Relaxed point defects in LiAg4Tl5S10 (Pc)

Each is one defect in a periodic cell, named by the atoms that it adds and removes. Nearby atoms may have rearranged, and its site needn't be the most stable one. Unless it was free, the lattice is the bulk crystal's, which may come from another functional.

One Ag vacancy (Ag31Li8S80Tl40), relaxed in r2SCAN+rVV10:
159
Lattice="0 16.5674 0 -0.6311 -8.2837 -15.2671 -15.1425 16.5674 15.2495" pbc="T T T"
S -1.622 7.261 -13.073
S -1.774 -5.156 -12.963
S -1.662 -1.026 -13.035
S -1.782 3.185 -12.972
Ag -3.153 -3.043 -12.717
Tl -3.137 1.042 -12.732
Ag -3.167 5.307 -12.571
Tl -3.156 9.272 -12.646
S -4.217 -3.119 -10.414
S -4.233 1.026 -10.423
S -4.197 5.374 -10.294
S -4.111 9.079 -10.316
Ag -3.477 -1.035 -9.161
Tl -3.541 3.183 -9.226
Tl -3.58 11.274 -9.197
S -0.969 -0.97 -8.876
S -1.183 7.296 -8.917
S -1.029 11.301 -8.869
S -1.02 3.04 -8.845
Tl -0.365 -3.134 -7.67
Tl -0.392 5.25 -7.701
Li -0.354 9.245 -7.678
Li -0.323 1.036 -7.633
S -4.517 7.303 -7.095
S -4.64 -1.041 -6.903
S -4.647 3.174 -6.886
S -4.652 11.429 -6.871
Ag -6.005 5.334 -6.742
Ag -6.109 13.477 -6.696
Tl -6.04 1.077 -6.613
Tl -6.011 9.273 -6.611
S -1.343 1.029 -5.403
S -1.336 9.289 -5.411
S -1.419 5.148 -5.344
S -1.442 13.412 -5.343
Tl -2.878 7.234 -5.178
Tl -2.825 -1.032 -5.103
Ag -2.828 3.056 -5.136
Ag -2.828 11.293 -5.124
Tl -9.659 5.176 -4.641
Ag -9.644 9.395 -4.626
Tl -9.686 13.453 -4.611
Ag -9.649 17.68 -4.602
S -7.11 5.208 -4.428
S -7.141 13.494 -4.376
S -7.136 9.278 -4.299
S -7.139 17.574 -4.293
Tl -6.44 3.14 -3.088
Tl -6.439 11.403 -3.086
Ag -6.469 7.2 -3.003
Ag -6.458 15.506 -2.999
S -3.899 3.075 -2.817
S -3.937 7.29 -2.835
S -3.9 11.377 -2.809
S -3.934 15.576 -2.795
S -10.658 5.165 -2.279
S -10.733 9.351 -2.327
S -10.681 13.451 -2.251
S -10.738 17.637 -2.308
Ag -12.164 11.429 -2.051
Tl -12.132 7.231 -2.047
Tl -12.147 15.526 -2.029
Ag -12.158 19.73 -2.049
Tl -3.222 5.2 -1.569
Ag -3.16 1.037 -1.492
Ag -3.151 9.312 -1.537
Tl -3.225 13.484 -1.519
S -0.686 13.531 -1.253
S -0.65 0.954 -1.248
S -0.693 5.237 -1.225
S -0.648 9.252 -1.229
S -7.589 11.462 -0.793
S -7.587 19.75 -0.792
S -7.574 7.169 -0.739
S -7.555 15.454 -0.73
Li -8.978 5.167 -0.516
Tl -8.932 9.32 -0.517
Li -8.968 13.457 -0.522
Tl -8.919 17.599 -0.515
Tl -0.044 3.089 0.004
Tl -0.029 11.405 -0.004
Li -15.768 15.529 -0.011
Li -15.742 23.812 -0.031
S -13.32 7.241 0.215
S -13.272 11.33 0.222
S -13.344 15.526 0.233
S -13.262 19.636 0.225
S -4.313 9.336 0.723
S -4.311 5.142 0.757
S -4.278 13.44 0.813
S -4.3 17.615 0.765
Ag -5.766 11.404 0.946
Tl -5.73 7.237 1.029
Ag -5.781 19.663 0.97
Tl -5.73 15.524 1.063
Ag -12.528 9.26 1.489
Tl -12.598 13.437 1.488
Ag -12.531 17.557 1.476
Tl -12.598 21.739 1.517
S -10.052 13.447 1.68
S -10.044 21.719 1.696
S -10.023 9.276 1.802
S -10.029 17.551 1.795
Ag -9.323 7.169 3.027
Tl -9.339 11.402 3.041
Ag -9.333 15.448 3.033
Tl -9.332 19.661 3.045
S -6.797 11.378 3.267
S -6.788 19.593 3.298
S -6.81 7.271 3.352
S -6.83 15.564 3.369
S -13.63 9.344 3.764
S -13.666 13.421 3.812
S -13.622 17.673 3.764
S -13.673 21.725 3.826
Ag -15.135 11.364 4.083
Tl -15.032 15.562 4.054
Ag -15.159 19.681 4.094
Tl -15.109 23.834 4.13
Ag -6.127 9.352 4.636
Tl -6.049 13.449 4.582
Tl -6.121 21.706 4.566
Ag -5.956 17.593 4.667
S -10.441 15.5 5.316
S -10.433 23.788 5.31
S -10.377 11.394 5.379
S -10.37 19.684 5.386
Ag -11.859 13.414 5.585
Tl -11.843 17.614 5.591
Ag -11.853 21.705 5.58
Tl -11.857 25.893 5.583
S -7.28 13.385 6.848
S -7.304 21.675 6.841
S -7.26 9.399 6.887
S -7.229 17.683 6.877
Li -8.665 11.4 7.109
Tl -8.589 15.544 7.084
Li -8.656 19.661 7.118
Tl -8.627 23.829 7.113
S -12.984 21.807 7.841
S -13.058 25.882 7.845
S -12.967 13.506 7.857
S -13.042 17.606 7.854
Ag -12.213 15.584 9.095
Tl -12.312 19.703 9.102
Ag -12.232 23.868 9.103
Tl -12.3 27.957 9.112
S -9.751 11.39 9.308
S -9.76 19.684 9.311
S -9.712 15.583 9.4
S -9.729 23.867 9.429
S -13.282 15.472 11.395
S -13.338 19.705 11.446
S -13.285 23.759 11.409
S -13.334 27.973 11.45
Tl -14.713 17.571 11.684
Ag -14.81 21.754 11.72
Tl -14.736 25.849 11.686
Ag -14.801 30.025 11.692
